Relaxed structures from a DFT study of these cases:
- an O vacancy with added H near the interface of SiO2 on the polar faces of GaN
- an O vacancy near the interface of SiO2 on the polar faces of GaN

They can include metastable forms and reference structures, such as a clean host or a free molecule. Learned potentials proposed many of the starting structures, and made any amorphous part.

A periodic cell (Ga79H7N75O72Si33, charge -1), relaxed in r2SCAN:
266
Lattice="11.4786 0 0 -0.4415 11.4701 0 0.483 -0.349 25.1699" pbc="T T T"
N 2.319 8.882 0.428
N 8.477 7.237 0.513
N 4.617 11.155 0.6
N 9.403 4.217 0.695
N 6.271 4.916 0.737
N 3.244 5.768 0.716
N 0.136 6.513 0.722
N 5.43 8.052 0.687
N 1.912 0.497 0.842
N 1.034 3.505 0.847
N 10.731 9.6 0.822
N 7.744 10.397 0.84
N 10.338 1.221 0.898
N 7.224 1.961 0.888
N 4.139 2.759 0.96
Ga 4.093 9.388 1.221
Ga 8.038 5.465 1.277
Ga 1.901 7.097 1.27
Ga 10.276 7.772 1.266
Ga 7.221 8.589 1.333
Ga 1.05 10.125 1.322
Ga 6.782 0.153 1.394
Ga 3.743 0.921 1.357
Ga 9.004 2.466 1.441
Ga 2.789 4.03 1.441
Ga 11.144 4.772 1.373
Ga 5.023 6.238 1.373
Ga 0.587 1.74 1.502
Ga 5.91 3.223 1.526
Ga 9.479 10.925 1.5
N 1.931 7.084 3.242
N 10.285 7.814 3.248
N 4.126 9.356 3.212
N 6.791 0.159 3.346
N 3.713 0.928 3.327
N 11.178 4.759 3.323
N 8.096 5.528 3.259
N 5.026 6.29 3.308
N 7.229 8.573 3.278
N 1.053 10.107 3.274
N 0.615 1.716 3.414
N 8.99 2.473 3.384
N 5.912 3.227 3.433
N 2.802 4.016 3.367
N 9.454 10.883 3.416
Ga 0.156 6.559 3.914
Ga 8.543 7.293 3.95
Ga 5.452 8.086 3.922
Ga 2.382 8.854 3.931
Ga 1.943 0.413 3.968
Ga 10.324 1.207 4.039
Ga 7.235 1.939 4.023
Ga 4.127 2.719 4.002
Ga 1.035 3.51 4.006
Ga 9.41 4.27 3.983
Ga 6.355 5.032 3.995
Ga 3.253 5.813 3.951
Ga 10.777 9.58 3.964
Ga 7.676 10.352 3.986
Ga 4.582 11.117 3.964
N 1.933 0.415 5.908
N 4.14 2.736 5.938
N 1.045 3.5 5.929
N 9.417 4.266 5.927
N 6.359 5.033 5.938
N 3.28 5.812 5.888
N 0.178 6.56 5.876
N 8.553 7.301 5.906
N 5.48 8.083 5.881
N 2.397 8.866 5.878
N 10.795 9.597 5.91
N 7.691 10.355 5.933
N 4.597 11.127 5.917
N 10.333 1.198 5.972
N 7.238 1.953 5.951
Ga 3.69 0.937 6.537
Ga 2.809 4.036 6.543
Ga 11.192 4.77 6.545
Ga 1.957 7.084 6.52
Ga 10.32 7.826 6.547
Ga 6.813 0.168 6.575
Ga 0.637 1.706 6.586
Ga 9 2.474 6.592
Ga 5.922 3.242 6.579
Ga 8.111 5.532 6.624
Ga 5.04 6.31 6.579
Ga 7.238 8.577 6.582
Ga 4.162 9.338 6.562
Ga 1.072 10.115 6.593
Ga 9.468 10.865 6.584
N 1.992 7.102 8.444
N 6.833 0.177 8.517
N 3.681 0.955 8.461
N 0.664 1.713 8.521
N 9.003 2.457 8.521
N 5.934 3.243 8.526
N 2.804 4.06 8.463
N 11.188 4.762 8.474
N 5.063 6.312 8.532
N 10.32 7.831 8.487
N 7.257 8.579 8.537
N 4.195 9.338 8.51
N 9.497 10.859 8.526
N 8.107 5.519 8.588
N 1.09 10.12 8.558
Ga 4.116 2.764 9.047
Ga 0.221 6.563 9.014
Ga 4.582 11.168 9.046
Ga 1.958 0.44 9.24
Ga 10.366 1.206 9.153
Ga 7.255 1.96 9.209
Ga 1.056 3.519 9.156
Ga 9.446 4.215 9.202
Ga 3.283 5.819 9.164
Ga 8.576 7.31 9.208
Ga 5.514 8.071 9.238
Ga 2.434 8.849 9.198
Ga 10.813 9.576 9.214
Ga 7.728 10.367 9.174
Ga 6.324 5.014 9.251
N 4.062 2.812 10.928
N 0.297 6.581 10.878
N 4.545 11.237 10.943
N 10.411 1.191 11.032
N 1.023 3.561 11.091
N 9.438 4.167 11.148
N 3.31 5.834 11.074
N 7.764 10.384 11.113
N 1.99 0.443 11.245
N 7.224 1.94 11.193
N 8.584 7.285 11.182
N 5.56 8.085 11.243
N 2.523 8.872 11.156
N 10.858 9.505 11.207
N 6.275 4.977 11.261
Ga 6.761 0.12 11.649
Ga 11.191 4.885 11.595
Ga 3.778 1.081 11.666
Ga 5.787 3.128 11.714
Ga 2.79 4.074 11.744
Ga 8.091 5.445 11.748
Ga 10.423 7.644 11.677
Ga 4.307 9.482 11.658
Ga 9.576 10.886 11.713
Ga 1.986 7.064 11.783
Ga 0.617 1.765 11.858
Ga 7.345 8.628 11.897
Ga 1.153 10.079 11.88
Ga 9.061 2.335 11.985
Ga 4.971 6.313 11.959
O 10.665 6.096 13.073
O 5.613 10.596 13.107
O 4.898 1.959 13.182
H 2.842 4.007 13.267
H 1.75 6.882 13.278
H 0.681 1.941 13.387
O 9.907 11.247 13.472
O 8.177 5.362 13.552
O 1.308 9.665 13.643
O 7.506 8.964 13.721
O 4.726 6.384 13.797
Si 9.425 0.962 14.067
Si 9.605 5.632 14.222
Si 6.718 10.258 14.287
O 8.039 0.166 14.497
Si 4.879 2.368 14.772
O 5.989 3.579 14.845
O 10.099 4.285 14.94
Si 2.216 9.44 14.932
O 3.068 8.058 14.962
O 3.296 10.663 14.985
Si 3.823 6.632 15.113
O 10.19 1.702 15.314
O 3.43 2.864 15.287
O 2.709 5.428 15.306
O 9.567 6.842 15.298
O 5.818 10.097 15.633
O 5.327 1.126 15.706
O 0.876 3.35 15.655
Si 10.757 3.132 15.846
Si 2.374 3.943 15.881
O 7.279 5.802 16.009
Si 4.529 11.029 15.964
Si 6.693 4.274 16.133
O 1.361 9.488 16.291
Si 8.422 6.907 16.42
O 4.676 6.715 16.542
O 7.825 3.258 16.665
O 8.034 8.469 16.657
O 10.345 9.841 16.866
O 5.54 4.374 17.274
O 10.269 3.257 17.414
O 2.511 4.032 17.475
Si 0.345 9.561 17.505
Si 8.867 9.592 17.484
O 4.08 10.769 17.491
O 7.946 10.914 17.644
Si 5.173 5.857 17.844
O 9.017 6.436 17.852
Si 8.744 3.144 18.002
O 0.389 8.152 18.326
O 0.784 10.776 18.511
O 6.506 6.344 18.69
O 8.471 1.766 18.786
Si 2.626 4.793 18.876
O 3.965 5.715 18.905
Si 4.752 -0.202 19.01
Si 7.883 0.275 18.959
Si 8.054 5.911 19.047
O 9.218 9.143 19.005
O 6.293 0.254 19.123
O 8.3 4.305 19.058
O 1.349 5.758 19.135
O 3.869 1.135 19.258
Si 0.905 7.252 19.571
O 2.735 3.598 19.943
O 3.912 10.03 20.001
Si 1.08 -0.206 20.06
O 2.216 7.959 20.204
O 1.565 1.313 20.349
Si 3.023 2.057 20.297
Si 9.304 10.064 20.342
O 8.021 11.041 20.309
O 8.533 6.557 20.445
O 10.567 11.065 20.456
O 11.166 7.093 20.648
Si 2.775 9.305 20.914
O 1.529 10.33 21.026
Si 9.697 7.324 21.279
O 9.382 8.908 21.454
O 3.926 2.183 21.634
O 5.337 0.049 22.326
O 3.211 8.888 22.426
Si 4.829 1.499 22.776
O 9.628 6.745 22.812
O 5.722 8.989 23.401
O 6.059 2.264 23.515
O 4.929 4.49 23.502
O 11.074 4.621 23.529
O 1.101 7.685 23.529
O 9.809 2.251 23.606
O 8.376 4.419 23.624
O 2.341 5.081 23.557
O 1.14 1.206 23.718
O 6.979 6.587 23.658
O 7.805 -0.228 23.782
O 4.292 6.934 23.801
Si 2.295 8.716 23.776
O 8.328 8.659 23.838
Ga 5.614 10.733 23.776
O 9.928 10.673 23.804
O 3.712 1.089 23.945
Ga 0.771 5.926 23.936
O 1.698 10.236 23.851
Si 9.81 3.79 24.042
Ga 6.616 4.022 23.96
Si 8.531 7.073 23.952
Ga 10.877 0.912 24.102
Si 3.792 5.409 24.093
Si 5.746 7.591 24.09
Si 8.463 10.196 24.241
Si 2.338 0.311 24.257
H 7.684 1.577 25.032
H 1.525 3.106 24.993
H 11.156 9.363 24.975
H 4.693 2.429 25.115

A periodic cell (Ga79H7N75O72Si33, charge -1), relaxed in r2SCAN:
266
Lattice="11.4786 0 0 -0.4415 11.4701 0 0.483 -0.349 25.1699" pbc="T T T"
N 2.294 8.917 0.424
N 8.454 7.277 0.519
N 4.595 11.181 0.584
N 9.373 4.255 0.685
N 6.247 4.955 0.729
N 3.218 5.809 0.706
N 0.108 6.551 0.706
N 5.411 8.084 0.681
N 1.889 0.533 0.831
N 1.006 3.547 0.829
N 10.709 9.634 0.807
N 7.719 10.419 0.817
N 10.31 1.256 0.885
N 7.192 1.994 0.868
N 4.112 2.798 0.94
Ga 4.069 9.419 1.211
Ga 3.723 0.958 1.332
Ga 8.01 5.503 1.272
Ga 1.871 7.132 1.26
Ga 10.252 7.81 1.257
Ga 7.196 8.621 1.334
Ga 1.024 10.163 1.315
Ga 6.76 0.184 1.373
Ga 8.97 2.502 1.417
Ga 2.763 4.071 1.421
Ga 11.114 4.814 1.355
Ga 4.995 6.274 1.369
Ga 0.561 1.781 1.478
Ga 5.882 3.259 1.51
Ga 9.451 10.956 1.476
N 1.897 7.13 3.235
N 10.251 7.861 3.238
N 4.092 9.396 3.204
N 6.758 0.202 3.327
N 3.687 0.972 3.301
N 2.776 4.067 3.345
N 11.142 4.816 3.304
N 8.062 5.58 3.255
N 4.99 6.338 3.306
N 7.192 8.617 3.28
N 1.021 10.149 3.265
N 0.582 1.768 3.39
N 8.946 2.524 3.359
N 5.878 3.273 3.417
N 9.416 10.921 3.39
Ga 1.916 0.463 3.936
Ga 3.216 5.861 3.946
Ga 0.121 6.614 3.907
Ga 8.514 7.345 3.948
Ga 5.415 8.133 3.926
Ga 2.35 8.897 3.929
Ga 10.74 9.626 3.949
Ga 4.548 11.16 3.949
Ga 10.279 1.251 3.986
Ga 7.195 1.982 4.008
Ga 4.092 2.763 3.98
Ga 1.004 3.571 3.968
Ga 9.377 4.318 3.962
Ga 6.318 5.077 3.981
Ga 7.639 10.399 3.974
N 1.898 0.477 5.868
N 10.268 1.246 5.907
N 7.186 2.001 5.94
N 4.098 2.786 5.914
N 1.013 3.584 5.882
N 9.382 4.324 5.909
N 6.317 5.087 5.923
N 3.236 5.871 5.888
N 0.135 6.633 5.874
N 8.524 7.366 5.911
N 5.435 8.141 5.893
N 2.359 8.915 5.882
N 10.748 9.654 5.894
N 7.643 10.41 5.921
N 4.553 11.172 5.902
Ga 3.653 0.987 6.524
Ga 0.574 1.779 6.477
Ga 2.778 4.084 6.524
Ga 11.16 4.841 6.518
Ga 1.91 7.138 6.534
Ga 6.758 0.213 6.572
Ga 8.958 2.525 6.552
Ga 5.869 3.298 6.564
Ga 8.069 5.591 6.594
Ga 4.999 6.361 6.572
Ga 10.289 7.896 6.57
Ga 7.198 8.638 6.577
Ga 4.115 9.401 6.579
Ga 1.027 10.184 6.559
Ga 9.421 10.925 6.551
N 3.65 1.002 8.442
N 0.55 1.827 8.36
N 2.782 4.107 8.448
N 6.769 0.217 8.518
N 8.948 2.523 8.481
N 5.872 3.31 8.51
N 11.159 4.856 8.451
N 5.022 6.362 8.531
N 1.934 7.153 8.475
N 10.291 7.927 8.541
N 7.212 8.647 8.537
N 1.039 10.206 8.505
N 9.441 10.932 8.493
N 8.065 5.591 8.555
N 4.131 9.405 8.553
Ga 10.316 1.268 9.088
Ga 7.192 2.017 9.139
Ga 4.068 2.789 9.072
Ga 1.017 3.573 9.068
Ga 9.414 4.293 9.126
Ga 0.171 6.622 9.073
Ga 4.527 11.244 9.119
Ga 1.863 0.573 9.207
Ga 6.297 5.067 9.243
Ga 3.244 5.863 9.166
Ga 8.524 7.372 9.184
Ga 5.471 8.12 9.211
Ga 2.33 8.931 9.178
Ga 10.785 9.732 9.218
Ga 7.696 10.438 9.193
N 10.428 1.249 11.007
N 4.052 2.792 10.963
N 1.04 3.522 11.015
N 9.429 4.247 11.046
N 0.195 6.607 10.989
N 7.205 2.001 11.085
N 3.269 5.859 11.081
N 7.77 10.443 11.117
N 4.526 11.255 11.079
Ga 0.876 1.562 11.249
N 8.553 7.353 11.182
N 5.502 8.122 11.234
N 2.387 8.925 11.156
N 6.292 5.035 11.264
N 10.859 9.695 11.259
Ga 10.364 7.864 11.475
Ga 4.174 9.447 11.49
Ga 11.206 4.796 11.63
Ga 6.82 0.208 11.71
Ga 9.039 2.451 11.69
Ga 5.803 3.178 11.693
Ga 2.771 4.071 11.735
Ga 8.125 5.499 11.772
Ga 1.929 7.069 11.83
Ga 3.821 1.124 11.921
Ga 7.293 8.704 11.875
Ga 4.951 6.327 11.96
Ga 9.547 11.039 11.972
Ga 1.14 10.092 12.123
N 2.045 0.544 12.523
O 5.002 2.033 13.197
H 2.749 3.974 13.259
H 1.839 6.897 13.333
O 8.805 1.913 13.427
O 11.118 5.31 13.364
O 6.021 11.089 13.378
H 1.955 0.648 13.539
O 8.425 5.25 13.522
O 7.406 8.871 13.694
O 4.804 6.305 13.796
O 1.252 9.406 13.809
Si 9.593 0.679 14.131
Si 9.83 5.258 14.306
Si 6.905 10.229 14.423
Si 4.991 2.331 14.808
O 6.121 3.498 14.92
Si 2.285 9.285 15.025
O 3.344 10.54 14.952
O 8.172 11.133 14.955
O 3.191 7.95 15.066
O 10.671 1.367 15.181
O 9.937 3.942 15.234
Si 3.95 6.522 15.152
O 3.512 2.797 15.27
O 2.807 5.35 15.316
O 9.812 6.567 15.302
O 5.368 1.04 15.696
O 0.955 3.283 15.65
O 5.875 10.014 15.674
Si 10.887 2.831 15.891
Si 2.455 3.871 15.878
Si 4.574 10.942 15.948
O 7.506 5.586 16.069
Si 6.868 4.087 16.228
Si 8.66 6.708 16.416
O 1.496 9.378 16.417
O 4.849 6.545 16.551
O 8.237 8.28 16.594
O 7.9 2.978 16.775
O 10.438 9.769 16.891
O 5.697 4.216 17.351
O 10.397 2.78 17.467
O 2.621 3.949 17.467
Si 8.95 9.452 17.473
O 4.081 10.719 17.472
Si 0.42 9.505 17.574
O 7.961 10.718 17.701
Si 5.331 5.708 17.878
O 9.212 6.303 17.888
Si 8.873 2.877 18.071
O 0.446 8.134 18.453
O 0.839 10.768 18.521
O 6.679 6.176 18.715
O 8.528 1.558 18.926
Si 2.722 4.727 18.86
O 4.096 5.599 18.918
Si 7.899 0.077 19.018
O 9.297 8.993 18.996
Si 4.311 11.205 18.997
O 6.307 0.124 19.137
O 8.522 4.136 19.054
O 1.461 5.719 19.077
Si 8.236 5.741 19.055
O 3.897 1.09 19.254
Si 0.999 7.166 19.627
O 2.728 3.534 19.932
O 3.885 9.989 20.002
Si 1.084 -0.265 20.075
Si 3.046 2.004 20.297
O 2.311 7.847 20.285
Si 9.358 9.92 20.331
O 1.606 1.232 20.407
O 8.004 10.796 20.358
O 10.555 11.009 20.411
O 8.678 6.387 20.471
O 11.291 6.916 20.725
Si 2.784 9.251 20.941
O 1.479 10.205 21.023
Si 9.809 7.191 21.309
O 9.532 8.781 21.443
O 3.955 2.188 21.62
O 5.336 0.057 22.319
O 3.224 8.922 22.472
Si 4.835 1.507 22.775
O 9.67 6.705 22.872
O 5.75 9.003 23.386
O 6.057 2.279 23.518
O 4.903 4.495 23.509
O 11.087 4.6 23.534
O 2.325 5.125 23.543
O 1.078 7.717 23.524
O 9.774 2.268 23.606
O 8.357 4.432 23.608
O 1.124 1.248 23.712
O 6.988 6.612 23.659
O 7.794 -0.202 23.769
O 4.302 6.951 23.787
O 8.358 8.684 23.793
Si 2.265 8.753 23.788
O 1.656 10.269 23.845
Ga 5.607 10.741 23.767
O 9.919 10.703 23.788
O 3.702 1.1 23.93
Ga 0.745 5.953 23.918
Si 9.79 3.809 24.033
Ga 6.599 4.045 23.951
Si 8.538 7.102 23.954
Ga 10.86 0.942 24.086
Si 3.777 5.438 24.083
Si 5.748 7.61 24.083
Si 2.317 0.343 24.245
Si 8.454 10.219 24.217
H 7.648 1.61 25.012
H 1.494 3.154 24.975
H 11.139 9.395 24.96
H 4.666 2.476 25.095

A periodic cell (Ga79H7N75O72Si33, charge +3), relaxed in r2SCAN:
266
Lattice="11.4786 0 0 -0.4415 11.4701 0 0.483 -0.349 25.1699" pbc="T T T"
N 2.294 8.854 0.441
N 8.457 7.203 0.522
N 4.596 11.12 0.602
N 9.38 4.184 0.714
N 3.22 5.739 0.72
N 0.114 6.482 0.73
N 5.411 8.02 0.687
N 6.247 4.886 0.751
N 10.706 9.569 0.837
N 7.723 10.358 0.847
N 1.882 0.462 0.859
N 10.313 1.189 0.917
N 7.198 1.93 0.905
N 1.006 3.473 0.861
N 4.11 2.731 0.974
Ga 4.07 9.355 1.202
Ga 3.717 0.889 1.333
Ga 8.012 5.433 1.266
Ga 1.878 7.068 1.257
Ga 10.251 7.741 1.25
Ga 7.198 8.554 1.321
Ga 1.023 10.094 1.322
Ga 6.759 0.117 1.377
Ga 8.978 2.434 1.439
Ga 2.76 4.004 1.434
Ga 11.119 4.742 1.368
Ga 4.998 6.21 1.361
Ga 0.561 1.709 1.503
Ga 5.882 3.192 1.524
Ga 9.452 10.894 1.5
N 4.092 9.329 3.215
N 3.676 0.902 3.334
N 11.146 4.734 3.341
N 8.063 5.503 3.269
N 4.991 6.267 3.312
N 1.898 7.059 3.25
N 10.252 7.791 3.256
N 7.194 8.549 3.287
N 1.018 10.084 3.296
N 6.757 0.133 3.355
N 0.58 1.691 3.435
N 8.958 2.447 3.404
N 5.876 3.202 3.447
N 2.765 3.99 3.379
N 9.419 10.86 3.435
Ga 3.22 5.787 3.927
Ga 0.123 6.538 3.889
Ga 8.509 7.27 3.924
Ga 5.414 8.062 3.898
Ga 2.351 8.828 3.911
Ga 10.74 9.554 3.945
Ga 4.544 11.09 3.936
Ga 1.91 0.393 3.955
Ga 10.29 1.183 4.026
Ga 7.198 1.914 4.004
Ga 4.089 2.692 3.98
Ga 1.001 3.484 3.997
Ga 9.374 4.248 3.965
Ga 6.318 5.011 3.97
Ga 7.639 10.327 3.965
N 1.89 0.405 5.936
N 4.093 2.712 5.946
N 9.374 4.25 5.943
N 6.315 5.021 5.938
N 3.239 5.787 5.886
N 0.132 6.545 5.883
N 8.513 7.286 5.908
N 5.432 8.066 5.887
N 2.356 8.845 5.889
N 10.745 9.58 5.928
N 4.547 11.104 5.919
N 10.293 1.179 6.003
N 7.195 1.936 5.962
N 1.002 3.473 5.955
N 7.648 10.339 5.95
Ga 6.754 0.149 6.533
Ga 3.658 0.915 6.515
Ga 5.871 3.234 6.533
Ga 2.773 4.018 6.513
Ga 11.152 4.759 6.507
Ga 4.992 6.293 6.547
Ga 1.916 7.056 6.481
Ga 10.273 7.806 6.517
Ga 7.19 8.552 6.537
Ga 4.12 9.322 6.542
Ga 1.028 10.093 6.544
Ga 0.591 1.687 6.572
Ga 8.954 2.46 6.555
Ga 8.061 5.524 6.583
Ga 9.421 10.846 6.552
N 1.944 7.066 8.425
N 6.758 0.168 8.505
N 3.646 0.932 8.481
N 8.954 2.454 8.537
N 5.869 3.245 8.506
N 2.756 4.044 8.466
N 11.146 4.757 8.472
N 5.01 6.297 8.536
N 10.265 7.826 8.503
N 7.204 8.559 8.525
N 4.141 9.323 8.538
N 0.594 1.691 8.617
N 8.055 5.527 8.589
N 1.034 10.105 8.551
N 9.438 10.853 8.577
Ga 4.067 2.751 9.025
Ga 0.178 6.56 8.976
Ga 10.271 1.194 9.104
Ga 7.171 1.959 9.118
Ga 1.019 3.538 9.097
Ga 9.397 4.241 9.12
Ga 3.237 5.803 9.149
Ga 2.357 8.807 9.122
Ga 7.628 10.346 9.091
Ga 4.536 11.147 9.063
Ga 1.941 0.397 9.177
Ga 6.273 5.004 9.208
Ga 8.519 7.315 9.186
Ga 5.472 8.046 9.196
Ga 10.775 9.561 9.159
N 4.005 2.79 10.918
N 0.242 6.587 10.856
N 7.66 10.376 11.047
N 4.503 11.179 11.031
N 7.154 1.96 11.097
N 0.962 3.55 11.124
N 9.394 4.218 11.097
N 3.263 5.811 11.083
N 2.388 8.828 11.086
N 10.274 1.183 11.238
N 8.524 7.318 11.236
N 1.95 0.43 11.307
N 6.249 4.978 11.27
N 5.511 8.087 11.269
N 10.799 9.539 11.281
Ga 0.598 1.74 11.457
Ga 11.146 4.906 11.549
Ga 4.143 9.377 11.466
Ga 9.425 10.813 11.482
Ga 6.731 0.164 11.632
Ga 3.77 1.077 11.71
Ga 8.888 2.465 11.75
Ga 5.729 3.138 11.682
Ga 8.046 5.494 11.658
Ga 10.378 7.658 11.654
Ga 2.778 4.058 11.765
Ga 1.929 7.033 11.779
Ga 7.268 8.677 11.94
Ga 1.132 10.047 11.922
Ga 4.932 6.303 11.954
O 10.691 6.097 13.055
O 4.888 2.01 13.158
H 2.737 3.931 13.285
H 1.735 6.92 13.288
O 5.963 11.199 13.335
O 8.51 2.58 13.626
O 8.341 5.154 13.555
H 8.254 4.156 13.679
O 7.668 9.245 13.681
O 1.403 9.675 13.671
O 4.851 6.356 13.789
Si 9.767 5.686 14.289
Si 6.914 10.492 14.409
Si 4.958 2.333 14.759
O 6.112 3.524 14.829
O 8.401 0.231 14.932
Si 8.804 1.77 14.987
O 3.212 8.049 14.976
Si 2.319 9.416 14.972
O 3.397 10.645 15.012
O 10.272 4.451 15.146
Si 3.96 6.615 15.117
O 9.518 6.976 15.186
O 3.554 2.877 15.293
O 2.816 5.443 15.268
O 10.363 1.878 15.38
O 1.061 3.384 15.64
O 5.442 1.12 15.7
O 5.945 10.131 15.655
Si 2.554 3.983 15.905
Si 10.997 3.264 15.976
O 7.552 5.573 16.002
Si 4.622 11.018 16.005
Si 6.848 4.119 16.131
O 1.417 9.425 16.292
O 8.084 2.878 16.379
Si 8.51 6.865 16.45
O 4.871 6.544 16.504
O 8.033 8.383 16.716
O 10.383 9.719 16.855
O 5.804 4.22 17.339
O 10.448 3.284 17.513
O 2.687 4.055 17.479
Si 0.397 9.498 17.521
Si 8.918 9.503 17.523
O 4.177 10.774 17.521
O 7.994 10.824 17.678
O 9.213 6.372 17.814
Si 5.347 5.742 17.854
Si 8.928 2.994 17.999
O 0.466 8.105 18.355
O 0.8 10.75 18.484
O 6.689 6.316 18.604
O 8.623 1.644 18.753
O 8.281 4.211 18.802
Si 2.766 4.774 18.917
O 4.161 5.622 18.923
Si 7.951 0.169 19.011
Si 8.211 5.844 18.992
O 9.278 9.051 19.028
Si 4.827 -0.22 19.065
O 6.371 0.269 19.146
O 1.503 5.755 19.121
O 3.926 1.101 19.304
Si 1.012 7.223 19.608
O 2.799 3.56 19.944
Si 1.125 -0.239 20.046
O 4.016 9.99 20.024
O 2.314 7.944 20.227
O 1.574 1.297 20.302
Si 3.045 2.016 20.326
O 8.084 10.941 20.348
O 8.707 6.367 20.414
Si 9.377 9.965 20.378
O 10.625 10.977 20.465
O 11.277 7.01 20.682
Si 2.857 9.296 20.943
O 1.62 10.334 20.994
Si 9.8 7.211 21.305
O 9.444 8.787 21.457
O 3.892 2.15 21.688
O 5.342 0.03 22.316
O 3.229 8.896 22.471
Si 4.816 1.459 22.811
O 9.648 6.666 22.835
O 5.742 8.951 23.393
O 4.921 4.464 23.503
O 1.1 7.638 23.522
O 6.036 2.227 23.561
O 9.769 2.208 23.631
O 8.363 4.393 23.643
O 11.074 4.558 23.553
O 2.329 5.037 23.559
O 1.125 1.188 23.738
O 6.975 6.552 23.656
O 7.796 -0.262 23.798
O 4.277 6.906 23.806
O 8.351 8.617 23.831
Si 2.272 8.689 23.787
O 9.921 10.639 23.814
Ga 5.608 10.693 23.761
Ga 0.761 5.88 23.933
O 1.637 10.194 23.868
O 3.709 1.007 23.974
Ga 6.601 3.99 23.964
Si 8.529 7.029 23.95
Ga 10.86 0.881 24.105
Si 9.793 3.749 24.055
Si 3.779 5.377 24.087
Si 5.738 7.554 24.081
Si 8.455 10.156 24.241
Si 2.308 0.269 24.266
H 7.659 1.553 25.047
H 1.494 3.071 25.006
H 11.132 9.344 24.99
H 4.676 2.412 25.128
